Relaxed point defects in Zr3NbC4 (R-3m)

Each is one defect in a periodic cell, named by the atoms that it adds and removes. Nearby atoms may have rearranged, and its site needn't be the most stable one. Unless it was free, the lattice is the bulk crystal's, which may come from another functional.

Bi in place of one C atom (BiC35Nb9Zr27), relaxed in r2SCAN:
72
Lattice="9.8591 0 0 -4.9295 -8.5382 0 13.1455 7.5895 -10.7492" pbc="T T T"
C 9.865 -1.9 -9.394
C 13.151 -1.896 -9.387
C 8.217 0.955 -9.394
C 11.531 0.965 -9.413
C 14.76 0.958 -9.421
C 9.863 3.799 -9.387
C 13.139 3.766 -9.421
C 16.434 3.796 -9.391
C 21.353 6.636 -9.408
Zr 9.995 0.078 -8.164
Zr 16.298 0.081 -8.166
Zr 13.149 5.536 -8.166
Zr 18.076 2.866 -8.059
Zr 16.45 5.683 -8.059
Zr 19.703 5.684 -8.062
Zr 13.148 -0.007 -8.008
Zr 14.793 2.849 -8.006
Zr 11.498 2.852 -8.008
C 3.285 -3.795 -6.646
C 6.547 -3.809 -6.636
C 9.888 -3.812 -6.641
C 4.905 -0.963 -6.636
C 11.53 -0.968 -6.638
C 6.572 1.931 -6.641
C 9.856 1.931 -6.638
C 13.146 1.898 -6.64
Bi 8.216 -0.948 -6.462
Nb 1.654 -4.737 -5.378
Nb 4.919 -4.74 -5.37
Nb 3.284 -1.908 -5.37
Nb 8.215 -4.752 -5.342
Nb 6.226 -2.098 -5.294
Nb 10.203 -2.104 -5.296
Nb 11.504 0.95 -5.337
Nb 4.922 0.952 -5.342
Nb 8.209 1.35 -5.296
C 8.217 -2.901 -4.118
C 6.525 0.028 -4.118
C 9.907 0.028 -4.116
C 13.142 0.017 -4.115
C 11.515 2.834 -4.115
C 14.771 2.836 -4.113
C 3.289 -5.612 -4.006
C 1.714 -2.884 -4.006
C 4.86 -2.886 -4.007
Zr 8.218 -0.947 -2.809
Zr 3.287 -3.794 -2.69
Zr 6.571 -3.806 -2.704
Zr 9.86 -3.805 -2.705
Zr 4.919 -0.944 -2.704
Zr 11.509 -0.944 -2.699
Zr 6.564 1.903 -2.705
Zr 9.867 1.901 -2.699
Zr 13.143 1.896 -2.711
C 8.213 -4.748 -1.377
C 6.575 -1.896 -1.388
C 9.853 -1.893 -1.39
C 4.925 0.948 -1.377
C 8.217 0.941 -1.39
C 11.507 0.951 -1.374
C 1.628 -4.752 -1.347
C 4.948 -4.75 -1.342
C 3.29 -1.878 -1.342
Zr 0.003 -5.691 -0.025
Zr 3.288 -5.681 -0.022
Zr 6.572 -5.678 -0.023
Zr 1.653 -2.85 -0.022
Zr 4.932 -2.844 -0.006
Zr 8.206 -2.843 -0.039
Zr 3.298 -0.008 -0.023
Zr 6.571 -0.01 -0.039
Zr 9.851 -0.004 -0.02

Y in place of one Zr atom (C36Nb9YZr26), relaxed in r2SCAN:
72
Lattice="9.8591 0 0 -4.9295 -8.5382 0 13.1455 7.5895 -10.7492" pbc="T T T"
Zr 8.219 -0.947 -10.746
Zr 11.502 -0.948 -10.748
Zr 14.786 -0.947 -10.746
Zr 9.86 1.897 -10.748
Zr 13.145 1.897 -10.748
Zr 16.432 1.903 -10.741
Zr 11.503 4.74 -10.746
Zr 14.794 4.741 -10.741
Zr 18.07 4.741 -10.743
C 6.573 -1.897 -9.374
C 9.862 -1.896 -9.37
C 13.143 -1.897 -9.37
C 11.503 0.949 -9.378
C 8.219 0.951 -9.37
C 14.786 0.95 -9.371
C 9.859 3.792 -9.37
C 13.146 3.791 -9.371
C 16.433 3.796 -9.362
Zr 4.929 -2.847 -8.028
Zr 8.216 -2.846 -8.028
Zr 11.504 -2.844 -8.023
Zr 6.573 0 -8.028
Zr 9.859 0 -8.029
Zr 13.146 -0.002 -8.03
Zr 8.218 2.846 -8.023
Zr 11.501 2.848 -8.03
Zr 14.788 2.846 -8.025
C 3.288 -3.794 -6.627
C 6.57 -3.794 -6.635
C 9.862 -3.794 -6.632
C 4.929 -0.951 -6.635
C 11.504 -0.95 -6.632
C 8.216 -0.949 -6.636
C 6.575 1.899 -6.632
C 9.859 1.9 -6.632
C 13.145 1.897 -6.642
Nb 1.644 -4.743 -5.373
Nb 3.287 -1.898 -5.375
Nb 6.566 -1.901 -5.388
Nb 9.866 -1.902 -5.386
Nb 8.216 0.957 -5.386
Nb 11.505 0.95 -5.38
Nb 14.786 0.95 -5.379
Nb 9.859 3.795 -5.375
Nb 13.145 3.791 -5.379
C 8.215 -2.896 -4.163
C 6.53 0.024 -4.163
C 9.901 0.024 -4.163
C 4.927 -2.848 -4.121
C 11.504 -2.848 -4.121
C 13.145 0 -4.122
C 8.215 2.849 -4.121
C 11.502 2.846 -4.122
C 14.788 2.846 -4.122
Zr 3.286 -3.795 -2.723
Zr 6.565 -3.8 -2.719
Zr 9.866 -3.799 -2.718
Zr 4.922 -0.953 -2.719
Zr 11.51 -0.953 -2.719
Y 8.216 -0.949 -2.735
Zr 6.572 1.906 -2.718
Zr 9.859 1.906 -2.719
Zr 13.145 1.897 -2.724
C 1.643 -4.744 -1.371
C 4.93 -4.744 -1.371
C 8.216 -4.744 -1.373
C 3.286 -1.897 -1.371
C 4.928 0.949 -1.373
C 11.503 0.949 -1.372
C 3.286 -7.533 -1.331
C 0.049 -1.926 -1.331
C 6.523 -1.926 -1.331

Y in place of one Nb atom (C36Nb8YZr27), relaxed in r2SCAN:
72
Lattice="9.8591 0 0 -4.9295 -8.5382 0 13.1455 7.5895 -10.7492" pbc="T T T"
Zr 8.217 -0.948 -10.748
Zr 16.436 1.897 -10.74
Zr 14.79 4.747 -10.74
C 6.573 -1.897 -9.375
C 9.861 -1.898 -9.381
C 13.144 -1.899 -9.383
C 11.502 0.948 -9.397
C 8.216 0.951 -9.381
C 14.789 0.951 -9.379
C 9.857 3.794 -9.383
C 13.147 3.794 -9.379
C 16.432 3.795 -9.374
Zr 4.918 -2.852 -8.04
Zr 8.226 -2.852 -8.037
Zr 11.504 -2.847 -8.025
Zr 6.573 0.012 -8.037
Zr 9.873 0.008 -8.041
Zr 13.132 0.007 -8.043
Zr 8.216 2.848 -8.025
Zr 11.501 2.831 -8.043
Zr 14.79 2.847 -8.025
C 8.301 -0.899 -6.673
C 14.705 -0.899 -6.674
C 11.504 4.646 -6.674
C 3.279 -3.799 -6.634
C 9.869 -3.8 -6.633
C 11.503 -0.947 -6.632
C 6.573 1.909 -6.633
C 9.861 1.897 -6.632
C 13.144 1.897 -6.631
Y 6.573 -1.897 -5.375
Nb 9.869 -1.897 -5.373
Nb 13.135 -1.897 -5.377
Nb 11.503 0.949 -5.376
Nb 8.221 0.957 -5.373
Nb 14.784 0.957 -5.375
Nb 6.572 3.794 -5.373
Nb 9.854 3.786 -5.377
Nb 13.15 3.787 -5.375
C 4.844 -2.895 -4.076
C 8.3 -2.896 -4.075
C 11.501 -2.848 -4.118
C 9.867 0.004 -4.115
C 13.136 0.005 -4.116
C 6.571 0.098 -4.075
C 8.214 2.846 -4.118
C 11.502 2.835 -4.116
C 14.79 2.847 -4.118
Zr 1.644 -6.626 -2.706
Zr 0.013 -3.801 -2.706
Zr 3.273 -3.803 -2.708
Zr 6.573 -3.807 -2.712
Zr 4.919 -0.942 -2.712
Zr 8.227 -0.942 -2.709
Zr 11.501 -0.948 -2.724
Zr 9.859 1.896 -2.724
Zr 13.144 1.897 -2.724
C 1.644 -4.743 -1.352
C 4.929 -4.746 -1.368
C 8.215 -4.745 -1.37
C 3.284 -1.897 -1.368
C 6.573 -1.897 -1.374
C 9.86 -1.896 -1.366
C 4.928 0.949 -1.37
C 8.218 0.949 -1.366
C 11.502 0.949 -1.375
Zr 0 -5.692 0
Zr 6.569 -5.691 -0.01
Zr -1.644 -2.845 0
Zr 4.929 -2.847 -0.001
Zr 3.285 -0.004 -0.01
Zr 6.573 -0.001 0

Y in place of one C atom (C35Nb9YZr27), relaxed in r2SCAN:
72
Lattice="9.8591 0 0 -4.9295 -8.5382 0 13.1455 7.5895 -10.7492" pbc="T T T"
C 6.575 -1.896 -9.401
C 9.863 -1.895 -9.391
C 13.151 -1.896 -9.397
C 11.499 0.947 -9.387
C 14.798 0.946 -9.384
C 8.219 0.951 -9.391
C 9.863 3.799 -9.397
C 13.148 3.804 -9.385
C 16.438 3.798 -9.396
Zr 16.336 0.061 -8.159
Zr 13.15 5.579 -8.16
Zr 9.959 0.058 -8.148
Zr 18.08 2.862 -8.064
Zr 16.448 5.689 -8.064
Zr 19.709 5.687 -8.068
Zr 13.149 -0.005 -8.022
Zr 11.5 2.852 -8.022
Zr 14.798 2.852 -8.017
C 3.289 -3.793 -6.657
C 6.556 -3.802 -6.655
C 9.884 -3.799 -6.654
C 4.915 -0.96 -6.655
C 11.53 -0.958 -6.654
C 6.581 1.921 -6.654
C 9.864 1.926 -6.654
C 13.15 1.9 -6.637
Y 8.196 -0.961 -5.942
Nb 8.22 -4.717 -5.373
Nb 13.153 -1.872 -5.39
Nb 4.955 0.939 -5.373
Nb 11.497 0.945 -5.369
Nb 9.885 3.788 -5.39
Nb 16.414 3.784 -5.399
Nb 6.171 -2.129 -5.273
Nb 10.262 -2.111 -5.275
Nb 8.232 1.404 -5.275
C 8.217 -2.824 -4.185
C 6.592 -0.01 -4.185
C 9.845 -0.008 -4.188
C 13.15 0.015 -4.125
C 11.518 2.843 -4.125
C 14.782 2.842 -4.125
C 3.29 -5.596 -4.048
C 1.729 -2.891 -4.048
C 4.842 -2.897 -4.037
Zr 1.628 -6.631 -2.692
Zr 4.954 -6.632 -2.685
Zr 0.001 -3.813 -2.692
Zr 3.289 -3.793 -2.678
Zr 6.575 -3.814 -2.694
Zr 1.663 -0.932 -2.685
Zr 4.914 -0.937 -2.694
Zr 8.221 -0.946 -2.749
Zr 13.147 1.898 -2.749
C 1.624 -4.755 -1.356
C 4.947 -4.753 -1.362
C 8.227 -4.739 -1.381
C 3.287 -1.877 -1.362
C 6.58 -1.893 -1.382
C 9.861 -1.894 -1.39
C 8.22 0.948 -1.39
C 11.5 0.948 -1.393
C 4.939 0.956 -1.381
Zr -0.001 -5.693 -0.023
Zr 3.293 -5.678 -0.021
Zr 6.578 -5.678 -0.023
Zr 1.659 -2.847 -0.021
Zr 4.936 -2.843 -0.001
Zr 8.204 -2.844 -0.036
Zr 3.301 -0.002 -0.023
Zr 6.569 -0.011 -0.036
Zr 9.858 -0.001 -0.011

Zn in place of one Zr atom (C36Nb9ZnZr26), relaxed in r2SCAN:
72
Lattice="9.8591 0 0 -4.9295 -8.5382 0 13.1455 7.5895 -10.7492" pbc="T T T"
C 6.574 -1.897 -9.385
C 9.862 -1.895 -9.373
C 13.143 -1.896 -9.375
C 8.219 0.95 -9.373
C 11.503 0.949 -9.388
C 14.785 0.95 -9.38
C 9.859 3.792 -9.375
C 13.145 3.791 -9.38
C 16.433 3.795 -9.375
Zr 4.93 -2.846 -8.022
Zr 8.216 -2.847 -8.026
Zr 11.501 -2.844 -8.021
Zr 6.572 0.001 -8.026
Zr 9.86 0 -8.027
Zr 13.146 -0.003 -8.044
Zr 8.217 2.844 -8.021
Zr 11.5 2.848 -8.044
Zr 14.79 2.847 -8.041
C 3.286 -3.795 -6.628
C 6.574 -3.798 -6.638
C 9.86 -3.798 -6.636
C 4.927 -0.946 -6.638
C 8.215 -0.949 -6.627
C 11.506 -0.946 -6.635
C 6.57 1.9 -6.636
C 9.864 1.899 -6.635
C 13.147 1.898 -6.643
Nb 6.605 -1.879 -5.351
Nb 13.145 -1.885 -5.374
Nb 11.505 0.951 -5.389
Nb 14.783 0.952 -5.39
Nb 9.87 3.788 -5.374
Nb 13.146 3.788 -5.39
Nb 16.421 3.789 -5.376
Nb 9.827 -1.88 -5.349
Nb 8.215 0.912 -5.349
C 8.216 -2.871 -4.177
C 6.551 0.013 -4.177
C 9.879 0.012 -4.175
C 4.939 -2.84 -4.116
C 11.49 -2.839 -4.115
C 13.144 -0.004 -4.126
C 8.216 2.832 -4.115
C 11.498 2.847 -4.126
C 14.79 2.847 -4.127
Zr 3.286 -3.795 -2.733
Zr 6.582 -3.768 -2.728
Zr 9.849 -3.767 -2.729
Zr 4.957 -0.954 -2.728
Zr 11.475 -0.954 -2.728
Zr 6.592 1.875 -2.729
Zr 9.841 1.876 -2.728
Zr 13.145 1.897 -2.742
Zn 8.218 -0.948 -2.341
C 1.639 -4.746 -1.384
C 4.934 -4.746 -1.382
C 8.215 -4.732 -1.385
C 3.287 -1.892 -1.382
C 4.939 0.942 -1.385
C 11.492 0.943 -1.381
C 3.286 -7.55 -1.34
C 0.034 -1.917 -1.34
C 6.538 -1.918 -1.343
Zr 0.001 -5.692 -0.015
Zr 3.288 -5.695 -0.009
Zr 6.571 -5.692 -0.011
Zr 1.642 -2.843 -0.009
Zr 4.933 -2.844 -0.007
Zr 8.216 -2.841 -0.014
Zr 3.286 -0.001 -0.011
Zr 6.577 -0.002 -0.014
Zr 9.857 -0.001 -0.011

Zn in place of one Nb atom (C36Nb8ZnZr27), relaxed in r2SCAN:
72
Lattice="9.8591 0 0 -4.9295 -8.5382 0 13.1455 7.5895 -10.7492" pbc="T T T"
Zr 8.219 -0.947 -10.744
Zr 14.793 -0.948 -10.748
Zr 13.149 1.899 -10.748
Zr 16.441 1.896 -10.734
Zr 11.505 4.747 -10.748
Zr 14.792 4.752 -10.734
C 6.576 -1.896 -9.355
C 9.861 -1.897 -9.376
C 13.152 -1.897 -9.378
C 8.217 0.95 -9.376
C 14.795 0.95 -9.374
C 11.507 0.951 -9.39
C 9.863 3.8 -9.378
C 13.149 3.8 -9.374
C 16.435 3.796 -9.371
Zr 4.94 -2.84 -8.003
Zr 8.211 -2.84 -7.997
Zr 11.507 -2.841 -8.013
Zr 6.575 -0.008 -7.997
Zr 9.871 0.007 -8.035
Zr 13.141 0.004 -8.038
Zr 8.223 2.848 -8.013
Zr 11.504 2.84 -8.038
Zr 14.79 2.847 -8.014
C 3.295 -3.79 -6.627
C 9.858 -3.79 -6.626
C 8.287 -0.908 -6.641
C 11.506 -0.941 -6.632
C 14.726 -0.907 -6.644
C 6.577 1.894 -6.626
C 9.868 1.896 -6.632
C 13.143 1.896 -6.63
C 11.508 4.668 -6.644
Nb 1.644 -4.743 -5.357
Nb 4.946 -4.717 -5.375
Nb 8.203 -4.714 -5.374
Nb 3.318 -1.896 -5.375
Zn 6.576 -1.895 -5.373
Nb 9.833 -1.895 -5.372
Nb 4.948 0.923 -5.374
Nb 8.205 0.925 -5.372
Nb 11.508 0.952 -5.39
C 4.865 -2.883 -4.106
C 8.285 -2.884 -4.103
C 11.506 -2.85 -4.114
C 9.857 -0.001 -4.119
C 13.153 -0.001 -4.12
C 6.575 0.079 -4.103
C 8.214 2.851 -4.114
C 11.505 2.853 -4.12
C 14.799 2.852 -4.116
Zr 3.282 -3.797 -2.711
Zr 6.577 -3.783 -2.75
Zr 9.871 -3.795 -2.708
Zr 4.942 -0.951 -2.75
Zr 8.213 -0.951 -2.744
Zr 11.504 -0.95 -2.734
Zr 6.578 1.908 -2.708
Zr 9.859 1.9 -2.734
Zr 13.151 1.901 -2.733
C 1.646 -4.742 -1.357
C 4.935 -4.741 -1.371
C 8.217 -4.74 -1.373
C 3.292 -1.894 -1.371
C 6.577 -1.895 -1.392
C 9.86 -1.894 -1.368
C 4.933 0.948 -1.373
C 8.219 0.948 -1.368
C 11.506 0.951 -1.376
Zr 6.571 -5.687 -0.012
Zr 4.934 -2.844 -0.002
Zr 3.29 -0.004 -0.012

Zn in place of one C atom (C35Nb9ZnZr27), relaxed in r2SCAN:
72
Lattice="9.8591 0 0 -4.9295 -8.5382 0 13.1455 7.5895 -10.7492" pbc="T T T"
Zr 8.21 -0.952 -10.738
Zr 18.075 4.744 -10.748
C 6.569 -1.899 -9.391
C 9.862 -1.898 -9.384
C 13.145 -1.901 -9.382
C 8.216 0.951 -9.384
C 11.511 0.954 -9.386
C 14.781 0.951 -9.387
C 9.856 3.797 -9.382
C 13.144 3.787 -9.387
C 16.435 3.797 -9.384
Zr 9.967 0.063 -8.121
Zr 16.323 0.063 -8.124
Zr 13.146 5.566 -8.124
Zr 4.929 -2.846 -8.039
Zr 11.501 -2.846 -8.037
Zr 13.145 -0.009 -8.012
Zr 8.216 2.845 -8.037
Zr 11.494 2.85 -8.012
Zr 14.796 2.85 -8.011
C 3.285 -3.795 -6.641
C 6.564 -3.803 -6.629
C 9.87 -3.801 -6.631
C 4.918 -0.953 -6.629
C 11.514 -0.956 -6.63
Zn 8.214 -0.95 -6.577
C 6.572 1.91 -6.631
C 9.859 1.911 -6.63
C 13.147 1.898 -6.627
Nb 8.218 -4.733 -5.369
Nb 13.148 -1.88 -5.388
Nb 4.939 0.945 -5.369
Nb 11.497 0.946 -5.357
Nb 9.876 3.788 -5.388
Nb 16.422 3.789 -5.399
Nb 6.385 -2.006 -5.276
Nb 10.049 -2.005 -5.278
Nb 8.217 1.167 -5.278
C 4.911 -2.857 -4.092
C 8.215 -2.859 -4.116
C 11.52 -2.855 -4.095
C 6.561 0.006 -4.116
C 9.871 0.007 -4.114
C 13.145 0.013 -4.118
C 11.513 2.839 -4.118
C 14.778 2.84 -4.119
C 8.217 2.865 -4.095
Zr 8.219 -0.947 -2.764
Zr 3.287 -3.794 -2.725
Zr 6.579 -3.807 -2.707
Zr 9.85 -3.805 -2.704
Zr 4.922 -0.937 -2.707
Zr 11.504 -0.933 -2.699
Zr 6.559 1.894 -2.704
Zr 9.873 1.891 -2.699
Zr 13.144 1.896 -2.726
C 1.639 -4.746 -1.368
C 4.931 -4.746 -1.368
C 8.219 -4.745 -1.372
C 3.285 -1.895 -1.368
C 6.574 -1.897 -1.371
C 9.859 -1.898 -1.378
C 8.215 0.949 -1.378
C 11.502 0.949 -1.377
C 4.929 0.952 -1.372
Zr -0.002 -5.693 -0.017
Zr 3.289 -5.682 -0.02
Zr 6.568 -5.68 -0.015
Zr 1.654 -2.849 -0.02
Zr 8.202 -2.842 -0.023
Zr 3.294 -0.01 -0.015
Zr 6.569 -0.014 -0.023

Pt in place of one Zr atom (C36Nb9PtZr26), relaxed in r2SCAN:
72
Lattice="9.8591 0 0 -4.9295 -8.5382 0 13.1455 7.5895 -10.7492" pbc="T T T"
Pt 8.219 -0.947 -10.747
Zr 14.812 -0.947 -10.747
Zr 18.078 4.745 -10.746
Zr 11.516 4.762 -10.747
C 6.587 -1.889 -9.379
C 9.852 -1.89 -9.378
C 13.149 -1.894 -9.382
C 8.219 0.938 -9.378
C 11.492 0.942 -9.38
C 14.806 0.943 -9.381
C 9.864 3.796 -9.382
C 13.149 3.813 -9.381
C 16.435 3.796 -9.382
Zr 4.942 -2.839 -8.027
Zr 8.222 -2.839 -8.024
Zr 11.5 -2.839 -8.031
Zr 6.582 0.001 -8.024
Zr 9.859 0 -8.028
Zr 13.149 0.003 -8.023
Zr 8.221 2.84 -8.031
Zr 11.507 2.848 -8.023
Zr 14.794 2.849 -8.022
C 3.285 -3.795 -6.658
C 6.58 -3.793 -6.631
C 9.86 -3.794 -6.631
C 4.935 -0.943 -6.631
C 8.22 -0.946 -6.643
C 11.504 -0.946 -6.634
C 6.574 1.897 -6.631
C 9.862 1.897 -6.634
C 13.151 1.901 -6.628
Nb 1.646 -4.742 -5.373
Nb 4.939 -4.745 -5.365
Nb 3.29 -1.889 -5.365
Nb 6.573 -1.897 -5.375
Nb 9.863 -1.897 -5.373
Nb 4.932 0.944 -5.381
Nb 8.218 0.952 -5.373
Nb 11.509 0.952 -5.371
Nb 13.142 3.799 -5.381
C 4.931 -2.845 -4.119
C 8.22 -2.842 -4.113
C 11.508 -2.843 -4.115
C 6.578 0.001 -4.113
C 9.861 0.001 -4.104
C 13.147 -0.002 -4.117
C 8.221 2.849 -4.115
C 11.502 2.849 -4.117
C 14.796 2.851 -4.088
Zr 3.288 -3.794 -2.725
Zr 6.576 -3.793 -2.724
Zr 9.861 -3.785 -2.717
Zr 4.933 -0.947 -2.724
Zr 8.222 -0.945 -2.719
Zr 11.5 -0.946 -2.722
Zr 6.582 1.894 -2.717
Zr 9.86 1.894 -2.723
Zr 13.14 1.894 -2.719
C 4.933 -4.757 -1.365
C 1.648 -4.741 -1.364
C 8.218 -4.741 -1.364
C 3.276 -1.888 -1.365
C 6.59 -1.887 -1.367
C 9.863 -1.883 -1.369
C 4.933 0.949 -1.364
C 8.231 0.945 -1.369
C 11.495 0.944 -1.368
Zr -1.658 -8.536 0
Zr -3.292 -5.706 0
Zr 0.004 -5.69 -0.001
Zr 3.3 -5.708 0.001
Zr 1.636 -2.826 0.001

Pt in place of one Nb atom (C36Nb8PtZr27), relaxed in r2SCAN:
72
Lattice="9.8591 0 0 -4.9295 -8.5382 0 13.1455 7.5895 -10.7492" pbc="T T T"
Zr 8.218 -0.948 -10.741
Zr 14.793 -0.949 -10.748
Zr 13.149 1.899 -10.748
Zr 16.44 1.895 -10.74
Zr 11.505 4.747 -10.748
Zr 14.791 4.751 -10.74
C 6.575 -1.896 -9.35
C 9.858 -1.897 -9.373
C 13.155 -1.895 -9.373
C 8.216 0.947 -9.373
C 14.794 0.947 -9.374
C 11.508 0.952 -9.354
C 9.866 3.801 -9.373
C 13.147 3.8 -9.374
C 16.434 3.796 -9.381
Zr 4.936 -2.842 -8.003
Zr 8.218 -2.842 -7.999
Zr 11.508 -2.846 -8.024
Zr 6.577 -0.001 -7.999
Zr 9.863 0.002 -8.028
Zr 13.15 0.001 -8.031
Zr 11.506 2.85 -8.031
Zr 8.219 2.851 -8.024
Zr 14.796 2.85 -8.027
C 3.289 -3.793 -6.63
C 6.577 -3.822 -6.619
C 9.864 -3.794 -6.628
C 11.505 -0.954 -6.625
C 4.908 -0.932 -6.619
C 8.245 -0.932 -6.616
C 6.576 1.901 -6.628
C 9.856 1.902 -6.625
C 13.156 1.903 -6.622
Pt 6.576 -1.896 -5.374
Nb 9.886 -1.894 -5.372
Nb 13.129 -1.897 -5.375
Nb 8.232 0.97 -5.372
Nb 11.506 0.951 -5.368
Nb 14.783 0.966 -5.373
Nb 9.851 3.78 -5.375
Nb 13.158 3.781 -5.373
Nb 16.435 3.796 -5.378
C 4.906 -2.86 -4.13
C 8.244 -2.859 -4.129
C 11.506 -2.837 -4.122
C 6.575 0.031 -4.129
C 9.864 0.003 -4.117
C 13.148 0.003 -4.118
C 8.226 2.844 -4.122
C 11.506 2.847 -4.118
C 14.786 2.844 -4.124
Zr 3.29 -3.793 -2.717
Zr 6.575 -3.79 -2.748
Zr 9.861 -3.792 -2.716
Zr 4.935 -0.949 -2.748
Zr 8.216 -0.949 -2.744
Zr 11.504 -0.944 -2.723
Zr 6.576 1.897 -2.716
Zr 9.864 1.896 -2.723
Zr 13.146 1.897 -2.72
C 1.644 -4.743 -1.393
C 4.937 -4.738 -1.373
C 8.217 -4.738 -1.373
C 3.294 -1.894 -1.373
C 6.577 -1.895 -1.397
C 9.857 -1.896 -1.374
C 4.935 0.947 -1.373
C 8.216 0.946 -1.374
C 11.507 0.951 -1.366
Zr 6.571 -5.686 -0.006
Zr 4.934 -2.843 -0.005
Zr 3.29 -0.005 -0.006

Pt in place of one C atom (C35Nb9PtZr27), relaxed in r2SCAN:
72
Lattice="9.8591 0 0 -4.9295 -8.5382 0 13.1455 7.5895 -10.7492" pbc="T T T"
C 6.574 -1.897 -9.401
C 9.862 -1.896 -9.391
C 13.151 -1.896 -9.385
C 14.79 0.949 -9.382
C 8.219 0.951 -9.391
C 11.507 0.952 -9.381
C 9.863 3.799 -9.385
C 13.147 3.796 -9.382
C 16.438 3.798 -9.387
Zr 9.95 0.052 -8.135
Zr 16.345 0.054 -8.142
Zr 13.149 5.59 -8.142
Zr 4.926 -2.848 -8.047
Zr 11.512 -2.848 -8.043
Zr 13.149 -0.005 -8.011
Zr 8.22 2.855 -8.043
Zr 11.5 2.852 -8.011
Zr 14.796 2.85 -8.012
C 3.289 -3.794 -6.642
C 6.554 -3.804 -6.63
C 9.887 -3.805 -6.63
C 4.912 -0.961 -6.63
C 11.529 -0.961 -6.63
C 6.578 1.927 -6.63
C 9.861 1.927 -6.63
C 13.15 1.9 -6.635
Pt 8.217 -0.948 -6.479
Nb 4.937 -4.741 -5.374
Nb 8.224 -4.724 -5.358
Nb 3.292 -1.893 -5.374
Nb 4.951 0.945 -5.358
Nb 11.496 0.945 -5.353
Nb 16.436 3.797 -5.385
Nb 6.32 -2.043 -5.286
Nb 10.12 -2.041 -5.286
Nb 8.222 1.246 -5.286
C 3.29 -5.653 -4.062
C 1.679 -2.862 -4.062
C 4.899 -2.863 -4.057
C 8.219 -2.875 -4.122
C 6.549 0.017 -4.122
C 9.888 0.017 -4.121
C 13.149 0.018 -4.116
C 11.52 2.84 -4.116
C 14.779 2.84 -4.12
Zr 8.222 -0.945 -2.799
Zr 3.293 -3.791 -2.714
Zr 6.576 -3.808 -2.705
Zr 9.859 -3.806 -2.698
Zr 1.656 -0.935 -2.692
Zr 4.92 -0.939 -2.705
Zr 6.563 1.903 -2.698
Zr 9.878 1.901 -2.692
Zr 13.146 1.898 -2.73
C 1.632 -4.75 -1.354
C 4.943 -4.749 -1.354
C 8.222 -4.743 -1.37
C 3.288 -1.883 -1.354
C 6.579 -1.894 -1.375
C 9.862 -1.897 -1.384
C 4.933 0.954 -1.37
C 8.218 0.951 -1.384
C 11.506 0.951 -1.378
Zr 0.001 -5.691 -0.02
Zr 3.289 -5.677 -0.023
Zr 6.576 -5.675 -0.017
Zr 1.657 -2.852 -0.023
Zr 4.933 -2.844 -0.001
Zr 8.205 -2.844 -0.035
Zr 3.303 -0.006 -0.017
Zr 6.569 -0.011 -0.035
Zr 9.854 -0.003 -0.015

Ni in place of one Zr atom (C36Nb9NiZr26, net moment 2 μB), relaxed in r2SCAN:
72
Lattice="9.8591 0 0 -4.9295 -8.5382 0 13.1455 7.5895 -10.7492" pbc="T T T"
C 6.573 -1.897 -9.382
C 9.863 -1.896 -9.374
C 13.143 -1.896 -9.375
C 11.504 0.95 -9.388
C 8.219 0.951 -9.374
C 14.785 0.951 -9.381
C 9.859 3.792 -9.375
C 13.145 3.79 -9.381
C 16.432 3.795 -9.383
Zr 4.93 -2.846 -8.02
Zr 8.216 -2.847 -8.023
Zr 11.5 -2.844 -8.024
Zr 6.572 0.001 -8.023
Zr 9.859 0 -8.026
Zr 13.147 -0.005 -8.045
Zr 8.217 2.843 -8.024
Zr 11.499 2.85 -8.045
Zr 14.792 2.848 -8.046
C 3.285 -3.795 -6.63
C 6.576 -3.799 -6.635
C 9.858 -3.799 -6.636
C 4.928 -0.944 -6.635
C 8.215 -0.949 -6.626
C 11.506 -0.944 -6.634
C 6.568 1.899 -6.636
C 9.865 1.898 -6.634
C 13.147 1.898 -6.634
Nb 6.606 -1.878 -5.35
Nb 13.145 -1.884 -5.371
Nb 11.51 0.953 -5.388
Nb 14.778 0.955 -5.39
Nb 9.87 3.787 -5.371
Nb 13.145 3.782 -5.39
Nb 16.421 3.789 -5.373
Nb 9.825 -1.878 -5.346
Nb 8.215 0.909 -5.346
C 8.217 -2.852 -4.156
C 6.568 0.003 -4.156
C 9.862 0.002 -4.155
C 4.941 -2.84 -4.116
C 11.488 -2.838 -4.114
C 13.144 -0.005 -4.123
C 8.216 2.83 -4.114
C 11.498 2.847 -4.123
C 14.79 2.847 -4.124
Zr 3.286 -3.795 -2.734
Zr 6.588 -3.767 -2.734
Zr 9.844 -3.766 -2.736
Zr 4.961 -0.95 -2.734
Zr 11.471 -0.95 -2.734
Zr 6.59 1.87 -2.736
Zr 9.843 1.871 -2.734
Zr 13.145 1.897 -2.74
Ni 8.217 -0.948 -2.319
C 1.64 -4.745 -1.385
C 4.933 -4.745 -1.383
C 8.215 -4.732 -1.385
C 3.287 -1.893 -1.383
C 6.567 -1.9 -1.352
C 4.939 0.942 -1.385
C 11.492 0.943 -1.381
C 3.286 -7.584 -1.35
C 0.004 -1.9 -1.35
Zr 0.001 -5.691 -0.016
Zr 3.288 -5.703 -0.019
Zr 6.571 -5.692 -0.013
Zr 1.635 -2.839 -0.019
Zr 4.939 -2.84 -0.015
Zr 8.217 -2.835 -0.02
Zr 3.286 -0.002 -0.013
Zr 6.583 -0.005 -0.02
Zr 9.851 -0.005 -0.018
